Relaxed surfaces of YbCu (Pnma)

Miller indices refer to the conventional cell with roughly a = 7.6 Å, b = 4.3 Å, c = 5.8 Å. A slab's termination, or an adsorbate's site, needn't be the most stable one. Unless it was free, the lattice is the bulk crystal's, which may come from another functional.

A (210) slab with N added as an adsorbate (Cu12NYb12), relaxed in RPBE with the first 12 atoms held:
25
Lattice="5.7769 0 0 0 11.4528 0 0 0 21.9744" pbc="T T F"
Cu 5.077 5.038 6.53
Cu 3.589 10.764 6.53
Yb 3.633 2.368 6.651
Yb 5.032 8.094 6.651
Yb 0.725 0.056 7.265
Yb 2.164 5.782 7.265
Cu 0.683 3.12 7.423
Cu 2.206 8.846 7.423
Cu 5.122 1.863 9.203
Cu 3.544 7.589 9.203
Yb 5.049 4.923 9.434
Yb 3.616 10.649 9.434
Yb 2.142 2.535 9.995
Yb 0.756 8.278 10.037
Cu 2.227 5.609 10.196
Cu 0.665 11.347 10.26
N 4.82 5.483 11.662
Cu 5.134 10.041 12.037
Cu 3.491 4.192 12.062
Yb 5.026 1.615 12.22
Yb 3.717 7.348 12.161
Yb 0.799 5.105 12.841
Yb 2.157 10.788 12.818
Cu 2.119 2.344 12.887
Cu 0.804 8.177 12.971

A (210) slab with N added as an adsorbate (Cu12NYb12), relaxed in RPBE with the first 12 atoms held:
25
Lattice="5.7769 0 0 0 11.4528 0 0 0 21.9744" pbc="T T F"
Cu 5.077 5.038 6.53
Cu 3.589 10.764 6.53
Yb 3.633 2.368 6.651
Yb 5.032 8.094 6.651
Yb 0.725 0.056 7.265
Yb 2.164 5.782 7.265
Cu 0.683 3.12 7.423
Cu 2.206 8.846 7.423
Cu 5.122 1.863 9.203
Cu 3.544 7.589 9.203
Yb 5.049 4.923 9.434
Yb 3.616 10.649 9.434
Yb 2.164 2.614 10.044
Cu 2.265 5.626 10.223
Yb 0.752 8.3 10.211
Cu 0.629 11.407 10.29
Cu 3.607 4.463 12.044
Cu 4.956 10.359 12.108
Yb 5.051 1.852 12.209
Yb 3.529 7.548 12.244
N 1.307 7.332 12.272
Yb 0.754 5.28 12.829
Cu 2.203 2.605 12.949
Yb 2.093 11.06 12.887
Cu 0.406 8.639 13.252
